Relaxed structures from a DFT study of Li on Ga's site next to a vacancy of O in Ga2O3 (C2/m)

They can include metastable forms and reference structures, such as a clean host or a free molecule. Learned potentials proposed many of the starting structures, and made any amorphous part.

A periodic cell (Ga67LiO101), relaxed in DD-r2SCAN (26.5% exact exchange):
169
Lattice="-3.3153 -4.5262 -11.2031 -1.3831 -12.0698 5.6015 -10.7797 6.0349 -5.6015" pbc="T T T"
Ga -13.431 1.52 -15.159
Ga -13.411 -1.492 -15.147
O -12.939 -4.518 -13.372
O -12.957 -1.504 -13.389
O -12.972 1.515 -13.397
Ga -10.096 -3.007 -12.822
Ga -10.086 0.002 -12.832
O -9.115 -4.527 -12.606
O -9.1 -1.506 -12.573
Ga -13.285 -6.033 -12.229
Ga -13.285 -3.007 -12.212
Ga -13.287 0.004 -12.236
O -11.43 -6.064 -11.579
O -5.311 -4.573 -11.566
O -11.431 -3.011 -11.555
O -11.429 0.028 -11.564
O -7.306 -3.022 -10.973
O -13.471 -7.556 -10.854
O -7.39 -6.047 -10.84
O -13.45 -4.534 -10.843
O -13.454 -1.496 -10.845
Ga -11.588 -10.553 -10.151
Ga -11.574 -7.535 -10.168
Ga -5.527 -6.03 -10.171
Ga -5.565 -3.021 -10.189
Ga -11.576 1.499 -10.162
Ga -11.557 -4.52 -10.137
Ga -11.555 -1.51 -10.134
Li -8.858 -3.02 -10.046
O -9.684 -7.53 -9.82
O -3.627 -6.031 -9.831
O -9.75 -4.534 -9.8
O -9.749 -1.508 -9.784
O -9.684 1.482 -9.811
Ga -8.713 -9.042 -9.556
Ga -8.736 -5.963 -9.547
Ga -8.728 -0.083 -9.545
O -11.928 -12.057 -8.997
O -11.923 -9.044 -9.012
O -5.858 -7.541 -9.004
O -11.983 -6.055 -9.009
O -5.887 -4.52 -9.009
O -12.021 -3.016 -8.999
O -5.884 -1.52 -9.01
O -11.991 0.018 -9.001
O -11.933 3.012 -9.01
O -8.248 -12.088 -7.787
O -8.239 -9.087 -7.796
O -8.273 -6.04 -7.753
O -8.27 -0.001 -7.751
Ga -11.473 -6.043 -7.274
Ga -5.389 -4.532 -7.268
Ga -11.47 -3.018 -7.283
Ga -5.391 -1.508 -7.268
Ga -11.48 0.007 -7.266
Ga -5.391 -10.562 -7.245
Ga -11.474 -9.051 -7.249
Ga -5.39 -7.545 -7.247
Ga -11.483 3.015 -7.247
O -4.39 -12.064 -6.984
O -10.486 -10.555 -6.958
O -4.405 -9.052 -6.961
O -10.48 -7.543 -6.955
O -4.416 -6.032 -6.952
O -10.456 -4.52 -6.993
O -4.423 -3.019 -6.953
O -10.46 -1.515 -6.986
O -10.485 1.508 -6.952
O -10.48 4.516 -6.971
Ga -8.582 -7.611 -6.654
Ga -8.588 1.563 -6.652
Ga -8.577 -13.622 -6.638
Ga -8.595 -10.599 -6.624
Ga -2.518 -3.021 -6.638
Ga -8.672 -4.723 -6.449
Ga -8.674 -1.32 -6.45
O -6.686 -13.539 -5.966
O -6.714 -10.556 -5.954
O -12.802 -9.048 -5.96
O -12.788 -6.033 -5.973
O -6.784 -4.482 -6.027
O -6.789 -1.565 -6.033
O -6.721 -7.535 -5.948
O -6.731 1.499 -5.948
O -8.8 -3.021 -5.37
O -8.761 -12.065 -5.23
O -8.75 -9.06 -5.242
O -8.765 -6.092 -5.16
O -2.682 -4.512 -5.246
O -2.676 -1.5 -5.242
O -8.771 0.053 -5.162
O -8.763 3.028 -5.236
Ga -6.896 -12.083 -4.567
Ga -6.876 -9.076 -4.552
Ga -12.969 -7.557 -4.568
Ga -6.861 -3.017 -4.609
Ga -6.867 -6.082 -4.514
Ga -6.88 0.047 -4.508
Ga -6.889 3.04 -4.541
O -11.047 -4.54 -4.277
O -4.988 -3.014 -4.257
O -11.049 -1.501 -4.273
O -4.999 -0.004 -4.268
O -5.029 -15.084 -4.243
O -4.996 -12.067 -4.23
O -4.981 -9.052 -4.235
O -11.076 -7.577 -4.234
O -4.987 -6.029 -4.242
O -11.088 1.53 -4.233
Ga -4.024 -13.586 -3.961
Ga -3.994 -10.565 -3.954
Ga -10.082 -9.086 -3.956
Ga -3.989 -7.544 -3.951
Ga -10.097 -3.02 -3.966
Ga -10.132 -6.069 -3.897
Ga -3.993 -4.52 -3.947
Ga -4.002 -1.504 -3.948
Ga -10.136 0.027 -3.894
O -7.232 -4.519 -3.45
O -7.229 -10.571 -3.402
O -7.216 -7.57 -3.388
O -7.234 -1.519 -3.45
O -7.231 1.536 -3.389
O -3.506 1.502 -2.258
O -3.575 -13.588 -2.193
O -3.564 -10.566 -2.188
O -9.616 -9.032 -2.192
O -3.576 -7.536 -2.181
O -9.626 -6.033 -2.166
O -3.571 -4.514 -2.182
O -9.628 -3.019 -2.215
O -3.563 -1.5 -2.188
Ga -6.792 -4.521 -1.667
Ga -6.789 -1.507 -1.661
Ga -6.78 -10.567 -1.641
Ga -6.771 -7.553 -1.621
O -5.8 -12.077 -1.353
O -5.804 -6.028 -1.376
O -11.865 -4.53 -1.384
O -5.805 -3.018 -1.385
O -5.792 -9.063 -1.349
Ga -3.891 -12.075 -1.048
Ga -3.889 -9.054 -1.044
Ga -9.979 -7.533 -1.016
Ga -3.904 -6.026 -1.036
Ga -9.98 -4.515 -1.025
Ga -3.912 -2.999 -1.026
Ga -3.89 0.033 -1.036
O -2.003 -9.052 -0.372
O -2.016 -6.042 -0.364
O -8.106 -4.527 -0.362
O -2.029 -3.028 -0.357
O -8.108 -7.542 -0.343
O -4.05 -10.563 0.343
O -4.061 -7.546 0.362
O -10.152 -6.031 0.371
O -4.067 -4.535 0.359
Ga -2.183 -10.566 1.025
Ga -2.186 -7.541 1.024
Ga -2.202 -4.517 1.039
O -6.379 -9.047 1.349
O -6.374 -6.034 1.362
Ga -5.39 -10.557 1.617
Ga -5.389 -7.543 1.658
O -2.492 -12.075 2.177
O -2.487 -9.052 2.172
O -2.506 -6.038 2.187
Ga -2.065 -9.048 3.945
Ga -2.074 -12.078 3.951

A periodic cell (Ga67LiO101, charge +2, net moment 2 μB), relaxed in r2SCAN:
169
Lattice="-3.3555 -4.5596 -11.2827 -1.3864 -12.1589 5.6413 -10.8701 6.0794 -5.6413" pbc="T T T"
Ga -13.52 1.525 -15.27
O -13.053 -1.495 -13.514
O -13.039 1.539 -13.502
O -13.048 -4.574 -13.449
Ga -10.143 -3.018 -13.005
Ga -10.187 0.006 -12.954
O -9.186 -1.503 -12.662
O -9.231 -4.552 -12.572
Ga -13.415 -2.994 -12.385
Ga -13.448 -6.083 -12.294
Ga -13.392 0.024 -12.344
O -11.509 -2.989 -11.714
O -5.41 -4.562 -11.622
O -11.518 0.01 -11.643
O -11.482 -6.089 -11.518
O -13.521 -7.562 -10.871
O -7.477 -6.082 -10.899
O -13.513 -4.624 -10.85
O -7.475 -3.058 -10.904
O -13.557 -1.537 -10.933
Ga -11.622 -7.784 -10.453
Ga -11.627 -4.381 -10.441
Ga -11.692 -10.7 -10.243
Ga -5.56 -6.079 -10.225
Ga -5.572 -3.043 -10.221
Ga -11.693 -1.454 -10.229
Ga -11.682 1.55 -10.241
O -3.644 -6.068 -9.926
O -9.791 -1.528 -9.912
O -9.772 1.512 -9.929
O -9.861 -7.585 -9.767
O -9.865 -4.585 -9.761
Ga -8.789 -9.125 -9.611
Ga -8.787 -6.084 -9.599
Ga -8.799 -3.042 -9.603
Ga -8.785 -0.01 -9.625
O -12.064 -12.175 -9.084
O -12.023 -9.104 -9.115
O -5.904 -7.598 -9.069
O -5.917 -4.564 -9.067
O -12.018 -3.053 -9.103
O -5.914 -1.521 -9.072
O -12.048 0.032 -9.07
O -11.998 3.076 -9.09
O -8.309 -12.155 -7.855
O -8.317 -9.113 -7.846
O -8.343 -6.082 -7.829
O -8.333 -3.049 -7.835
O -8.329 -0.01 -7.85
Ga -5.46 -13.681 -7.303
Ga -5.45 -10.644 -7.303
Ga -11.613 -9.13 -7.325
Ga -5.405 -7.6 -7.308
Ga -5.41 -4.557 -7.308
Ga -11.617 -3.02 -7.312
Ga -5.435 -1.512 -7.299
Ga -11.572 0.013 -7.294
Ga -11.577 3.047 -7.305
O -4.46 -12.166 -6.999
O -10.584 -10.629 -7.046
O -4.434 -9.134 -7.007
O -4.423 -6.077 -7.018
O -4.438 -3.031 -7.026
O -10.594 -1.519 -7.025
O -10.581 1.531 -7.012
O -10.569 4.56 -7.032
O -10.56 -7.632 -6.922
Li -11.552 -6.078 -6.922
O -10.563 -4.521 -6.908
Ga -8.668 -13.671 -6.69
Ga -8.669 -10.646 -6.69
Ga -8.593 -7.613 -6.662
Ga -8.597 -4.555 -6.657
Ga -2.541 -3.025 -6.688
Ga -8.682 -1.516 -6.68
Ga -8.671 1.517 -6.707
O -6.792 -13.694 -5.999
O -6.777 -10.645 -6
O -12.916 -9.117 -6.014
O -6.737 -7.604 -6.002
O -6.743 -4.561 -6.002
O -6.775 -1.52 -5.994
O -6.785 1.517 -6.018
O -13.002 -6.072 -5.891
O -8.838 -12.162 -5.289
O -8.802 -9.13 -5.29
O -8.784 -6.084 -5.299
O -2.697 -4.556 -5.287
O -8.806 -3.031 -5.271
O -2.75 -1.553 -5.274
O -8.838 -0.008 -5.28
O -8.834 3.041 -5.309
Ga -6.947 -12.165 -4.593
Ga -6.922 -9.138 -4.586
Ga -13.121 -7.554 -4.616
Ga -6.898 -6.092 -4.598
Ga -6.929 -3.034 -4.594
Ga -6.954 -0.009 -4.61
Ga -6.953 3.027 -4.619
O -11.11 -7.605 -4.481
O -11.103 -4.552 -4.448
O -5.033 -15.198 -4.285
O -5.03 -12.164 -4.275
O -5.014 -9.126 -4.273
O -5.005 -6.086 -4.262
O -11.152 -1.514 -4.253
O -5.043 -3.052 -4.235
O -5.059 0.002 -4.239
O -11.156 1.519 -4.246
Ga -4.053 -13.685 -3.964
Ga -4.047 -10.646 -3.955
Ga -10.153 -9.142 -4.011
Ga -4.019 -7.609 -3.975
Ga -10.135 -6.086 -4.037
Ga -4.02 -4.56 -3.977
Ga -10.146 -3.017 -3.977
Ga -4.064 -1.52 -3.967
Ga -10.16 0.004 -3.958
Ga -10.169 3.05 -4.006
O -7.295 -4.571 -3.457
O -7.315 1.514 -3.46
O -7.29 -10.649 -3.435
O -7.285 -7.605 -3.447
O -7.305 -1.524 -3.41
O -9.745 -6.099 -2.26
O -3.526 -13.665 -2.213
O -3.528 -10.646 -2.204
O -9.719 -9.115 -2.239
O -3.543 -7.61 -2.206
O -3.586 -4.554 -2.193
O -9.713 -3.044 -2.186
O -3.62 -1.518 -2.184
O -3.611 1.518 -2.197
Ga -6.817 -10.652 -1.662
Ga -6.821 -7.615 -1.675
Ga -6.771 -4.59 -1.719
Ga -6.817 -1.523 -1.653
O -5.813 -12.161 -1.373
O -5.829 -9.128 -1.389
O -5.815 -6.105 -1.381
O -11.959 -4.552 -1.38
O -5.868 -3.051 -1.291
Ga -10.058 -7.618 -1.067
Ga -10.075 -4.603 -1.095
Ga -3.896 -12.155 -1.031
Ga -3.931 -9.123 -1.04
Ga -3.91 -6.091 -1.047
Ga -3.927 -3.043 -1.031
Ga -3.935 0.005 -1.034
O -2.046 -9.11 -0.358
O -8.173 -7.601 -0.382
O -8.157 -4.621 -0.445
O -2.042 -3.03 -0.354
O -2.038 -6.066 -0.348
O -10.213 -6.065 0.335
O -4.138 -10.595 0.368
O -4.089 -7.591 0.362
O -4.108 -4.541 0.374
Ga -2.25 -10.669 1.028
Ga -2.199 -7.604 1.051
Ga -2.201 -4.561 1.055
O -6.445 -9.104 1.376
O -6.434 -6.075 1.363
Ga -5.458 -10.628 1.665
Ga -5.43 -7.597 1.656
O -2.513 -9.141 2.196
O -2.552 -6.082 2.209
O -2.529 -12.152 2.257
Ga -2.092 -12.16 4.021

A periodic cell (Ga67LiO101, charge +1, net moment 1 μB), relaxed in r2SCAN:
169
Lattice="-3.3555 -4.5596 -11.2827 -1.3864 -12.1589 5.6413 -10.8701 6.0794 -5.6413" pbc="T T T"
Ga -13.542 -1.501 -15.25
Ga -13.551 1.531 -15.264
O -13.043 -4.549 -13.473
O -13.076 -1.513 -13.479
O -13.075 1.527 -13.491
Ga -10.206 -3.045 -12.904
Ga -10.202 0.016 -12.916
O -9.204 -4.559 -12.681
O -9.236 -1.514 -12.463
Ga -13.397 -6.077 -12.316
Ga -13.429 -3.036 -12.315
Ga -13.435 0.015 -12.337
O -11.526 -6.097 -11.656
O -5.362 -4.603 -11.647
O -11.551 -3.018 -11.63
O -11.552 0.015 -11.637
O -7.36 -3.039 -11.046
O -13.58 -7.608 -10.935
O -7.462 -6.086 -10.921
O -13.564 -4.557 -10.921
Ga -5.601 -3.046 -10.259
Ga -11.762 -1.517 -10.256
Ga -11.686 -10.632 -10.22
Ga -11.674 -7.595 -10.237
Ga -5.585 -6.074 -10.24
Ga -11.653 -4.564 -10.214
Ga -11.683 1.523 -10.238
Li -8.869 -3.09 -10.076
O -9.797 -1.484 -10.005
O -9.771 -7.587 -9.891
O -3.67 -6.072 -9.896
O -9.829 -4.556 -9.858
O -9.766 1.507 -9.883
Ga -8.79 -9.109 -9.629
Ga -8.817 -6.012 -9.614
Ga -8.735 0.004 -9.607
O -12.035 -9.115 -9.074
O -5.931 -7.596 -9.073
O -12.091 -6.096 -9.074
O -5.961 -4.549 -9.076
O -12.078 -3.015 -9.079
O -5.948 -1.528 -9.079
O -12.039 -0.004 -9.08
O -12.042 3.031 -9.072
O -12.025 -12.159 -9.047
O -8.305 -9.155 -7.855
O -8.352 -12.19 -7.837
O -8.337 -6.084 -7.811
O -8.335 -0.015 -7.816
Ga -5.447 -10.641 -7.304
Ga -11.573 -9.116 -7.301
Ga -5.457 -7.598 -7.304
Ga -11.572 -6.092 -7.325
Ga -5.45 -4.558 -7.324
Ga -11.568 -3.048 -7.332
Ga -5.433 -1.517 -7.326
Ga -11.566 0 -7.317
Ga -11.579 3.036 -7.297
O -10.496 -1.54 -7.158
O -4.422 -12.147 -7.047
O -10.583 -10.636 -6.997
O -4.461 -9.117 -7.018
O -10.57 -7.601 -7.004
O -4.475 -6.073 -7.007
O -10.547 -4.556 -7.046
O -4.464 -3.041 -7.006
O -10.57 1.514 -7.009
O -10.566 4.547 -7.02
Ga -8.613 -13.727 -6.677
Ga -8.67 -10.669 -6.683
Ga -8.659 -7.664 -6.706
Ga -2.547 -3.039 -6.686
Ga -8.665 1.578 -6.686
Ga -8.748 -4.756 -6.499
Ga -8.733 -1.343 -6.48
O -6.849 -4.507 -6.068
O -6.839 -1.568 -6.072
O -6.727 -13.636 -6.012
O -6.777 -10.642 -6.001
O -12.908 -9.121 -5.996
O -6.789 -7.594 -5.987
O -12.893 -6.075 -6.01
O -6.79 1.508 -5.987
O -8.876 -3.037 -5.411
O -8.817 -12.156 -5.273
O -8.831 -9.131 -5.282
O -2.747 -7.585 -5.285
O -2.713 -4.554 -5.281
O -2.702 -1.513 -5.282
O -8.837 3.048 -5.268
O -8.845 -6.136 -5.2
O -8.843 0.061 -5.208
Ga -6.928 -12.171 -4.6
Ga -6.948 -9.144 -4.585
Ga -13.079 -7.607 -4.594
Ga -6.918 -3.04 -4.637
Ga -6.947 3.061 -4.58
Ga -6.943 -6.124 -4.542
Ga -6.928 0.047 -4.537
O -11.126 -1.509 -4.351
O -5.063 -15.193 -4.269
O -5.027 -12.158 -4.261
O -5.042 -9.131 -4.263
O -11.172 -7.619 -4.259
O -5.05 -6.066 -4.273
O -11.139 -4.566 -4.304
O -5.033 -3.034 -4.285
O -5.037 -0.004 -4.298
O -11.18 1.541 -4.265
Ga -4.046 -13.687 -3.984
Ga -4.027 -10.642 -3.981
Ga -10.166 -9.127 -3.977
Ga -4.074 -7.6 -3.974
Ga -4.04 -4.552 -3.975
Ga -10.179 -3.039 -3.988
Ga -4.034 -1.516 -3.974
Ga -10.216 -6.103 -3.918
Ga -10.22 0.029 -3.924
O -7.31 -4.548 -3.473
O -7.302 -1.524 -3.474
O -7.31 -10.656 -3.428
O -7.292 -7.628 -3.411
O -7.28 1.556 -3.401
O -3.559 1.521 -2.268
O -3.586 -13.686 -2.206
O -3.571 -10.636 -2.207
O -9.684 -9.102 -2.203
O -3.595 -7.593 -2.207
O -9.687 -6.078 -2.179
O -3.581 -4.553 -2.204
O -9.693 -3.036 -2.23
O -3.585 -1.51 -2.204
Ga -6.833 -10.645 -1.658
Ga -6.846 -4.556 -1.681
Ga -6.836 -1.524 -1.677
Ga -6.83 -7.608 -1.635
O -5.839 -12.162 -1.37
O -5.842 -9.129 -1.352
O -5.85 -6.074 -1.392
O -11.947 -4.567 -1.395
O -5.846 -3.043 -1.399
Ga -3.917 -12.159 -1.059
Ga -3.922 -9.119 -1.055
Ga -3.935 -6.072 -1.05
Ga -10.057 -7.587 -1.021
Ga -10.049 -4.549 -1.033
Ga -3.939 -3.024 -1.04
Ga -3.916 0.028 -1.042
O -2.013 -9.111 -0.378
O -2.021 -6.098 -0.375
O -8.165 -4.559 -0.36
O -2.044 -3.052 -0.357
O -8.168 -7.601 -0.335
O -4.077 -10.634 0.341
O -4.091 -7.603 0.357
O -10.222 -6.081 0.378
O -4.093 -4.574 0.352
Ga -2.197 -10.643 1.036
Ga -2.2 -7.598 1.028
Ga -2.218 -4.548 1.047
O -6.433 -9.116 1.393
O -6.42 -6.079 1.373
Ga -5.426 -10.637 1.624
Ga -5.428 -7.598 1.663
O -2.525 -12.159 2.198
O -2.508 -9.115 2.187
O -2.532 -6.087 2.195
Ga -2.078 -12.169 3.979
Ga -2.053 -9.115 3.967

A periodic cell (Ga67LiO101), relaxed in r2SCAN:
169
Lattice="-3.3555 -4.5596 -11.2827 -1.3864 -12.1589 5.6413 -10.8701 6.0794 -5.6413" pbc="T T T"
Ga -13.535 -1.503 -15.251
Ga -13.554 1.531 -15.264
O -13.045 -4.551 -13.467
O -13.065 -1.515 -13.483
O -13.08 1.526 -13.492
Ga -10.191 -3.03 -12.916
Ga -10.181 0.001 -12.926
O -9.202 -4.561 -12.697
O -9.187 -1.518 -12.663
Ga -13.403 -6.077 -12.317
Ga -13.403 -3.03 -12.299
Ga -13.405 0.004 -12.324
O -11.532 -6.108 -11.658
O -5.365 -4.606 -11.646
O -11.532 -3.033 -11.633
O -11.531 0.027 -11.644
O -7.378 -3.044 -11.051
O -13.589 -7.611 -10.934
O -7.463 -6.09 -10.918
O -13.567 -4.567 -10.921
O -13.571 -1.507 -10.923
Ga -5.62 -3.043 -10.264
Ga -11.69 -10.633 -10.222
Ga -11.677 -7.592 -10.238
Ga -5.584 -6.075 -10.241
Ga -11.656 -4.555 -10.208
Ga -11.653 -1.519 -10.205
Ga -11.679 1.512 -10.233
Li -8.931 -3.042 -10.102
O -9.773 -7.588 -9.888
O -3.668 -6.075 -9.898
O -9.835 -4.564 -9.864
O -9.773 1.496 -9.88
O -9.835 -1.523 -9.847
Ga -8.793 -9.11 -9.622
Ga -8.821 -6.008 -9.615
Ga -8.813 -0.082 -9.613
O -12.041 -12.147 -9.062
O -12.037 -9.113 -9.076
O -5.924 -7.597 -9.069
O -12.096 -6.101 -9.073
O -5.956 -4.553 -9.075
O -12.131 -3.038 -9.063
O -5.952 -1.532 -9.076
O -12.105 0.02 -9.065
O -12.047 3.036 -9.075
O -8.304 -9.154 -7.85
O -8.313 -12.177 -7.841
O -8.338 -6.085 -7.81
O -8.335 -0.002 -7.808
Ga -5.442 -10.639 -7.298
Ga -11.572 -9.119 -7.303
Ga -5.44 -7.601 -7.301
Ga -11.571 -6.089 -7.328
Ga -5.44 -4.565 -7.324
Ga -11.568 -3.04 -7.337
Ga -5.443 -1.52 -7.325
Ga -11.578 0.008 -7.32
Ga -11.581 3.039 -7.301
O -4.431 -12.153 -7.037
O -10.577 -10.634 -7.01
O -4.447 -9.118 -7.013
O -10.57 -7.6 -7.006
O -4.459 -6.076 -7.004
O -10.547 -4.554 -7.043
O -4.467 -3.041 -7.005
O -10.552 -1.525 -7.037
O -10.576 1.521 -7.004
O -10.57 4.55 -7.023
Ga -8.651 -13.723 -6.687
Ga -8.671 -10.676 -6.672
Ga -8.657 -7.665 -6.702
Ga -2.547 -3.043 -6.687
Ga -8.664 1.573 -6.7
Ga -8.747 -4.755 -6.499
Ga -8.749 -1.332 -6.5
O -6.842 -4.516 -6.067
O -6.847 -1.574 -6.072
O -6.744 -13.64 -6.007
O -6.773 -10.635 -5.994
O -12.908 -9.114 -6
O -6.78 -7.592 -5.988
O -12.894 -6.078 -6.013
O -6.79 1.511 -5.988
O -8.874 -3.043 -5.409
O -8.837 -12.156 -5.27
O -8.826 -9.128 -5.281
O -2.71 -4.546 -5.285
O -2.705 -1.511 -5.282
O -8.838 3.05 -5.276
O -8.84 -6.138 -5.2
O -8.847 0.054 -5.203
Ga -6.956 -12.172 -4.598
Ga -6.934 -9.142 -4.584
Ga -13.074 -7.612 -4.599
Ga -6.92 -3.039 -4.64
Ga -6.948 3.06 -4.572
Ga -6.925 -6.125 -4.547
Ga -6.939 0.045 -4.54
O -5.073 -15.196 -4.271
O -5.041 -12.157 -4.259
O -5.025 -9.119 -4.263
O -11.167 -7.631 -4.262
O -5.03 -6.074 -4.27
O -11.138 -4.573 -4.305
O -5.031 -3.037 -4.285
O -11.141 -1.512 -4.301
O -5.043 -0.005 -4.297
O -11.178 1.541 -4.261
Ga -4.061 -13.686 -3.987
Ga -4.03 -10.644 -3.981
Ga -10.166 -9.152 -3.981
Ga -4.025 -7.6 -3.977
Ga -4.029 -4.554 -3.973
Ga -10.181 -3.042 -3.991
Ga -4.038 -1.515 -3.974
Ga -10.215 -6.113 -3.923
Ga -10.219 0.027 -3.919
O -7.3 -4.552 -3.475
O -7.303 -1.53 -3.474
O -7.299 -10.649 -3.427
O -7.285 -7.625 -3.413
O -7.3 1.546 -3.414
O -3.526 1.513 -2.274
O -3.596 -13.688 -2.209
O -3.586 -10.644 -2.204
O -9.683 -9.099 -2.207
O -3.597 -7.592 -2.197
O -9.693 -6.078 -2.182
O -3.593 -4.547 -2.196
O -9.695 -3.042 -2.23
O -3.585 -1.511 -2.203
Ga -6.834 -10.645 -1.656
Ga -6.846 -4.555 -1.68
Ga -6.843 -1.518 -1.675
Ga -6.826 -7.608 -1.636
O -5.847 -12.167 -1.366
O -5.839 -9.13 -1.362
O -5.851 -6.072 -1.388
O -11.957 -4.563 -1.397
O -5.852 -3.04 -1.396
Ga -3.923 -12.164 -1.057
Ga -3.921 -9.121 -1.053
Ga -10.058 -7.59 -1.025
Ga -3.936 -6.071 -1.044
Ga -10.058 -4.55 -1.033
Ga -3.944 -3.021 -1.034
Ga -3.921 0.034 -1.045
O -2.019 -9.119 -0.372
O -2.031 -6.086 -0.364
O -8.169 -4.561 -0.362
O -2.045 -3.05 -0.356
O -8.17 -7.597 -0.343
O -4.082 -10.641 0.342
O -4.092 -7.602 0.361
O -10.231 -6.076 0.371
O -4.098 -4.568 0.359
Ga -2.199 -10.643 1.033
Ga -2.202 -7.597 1.033
Ga -2.217 -4.551 1.048
O -6.426 -9.114 1.36
O -6.421 -6.08 1.373
Ga -5.43 -10.636 1.63
Ga -5.428 -7.599 1.673
O -2.518 -12.163 2.192
O -2.514 -9.119 2.188
O -2.532 -6.083 2.202
Ga -2.084 -12.166 3.977
Ga -2.075 -9.114 3.971
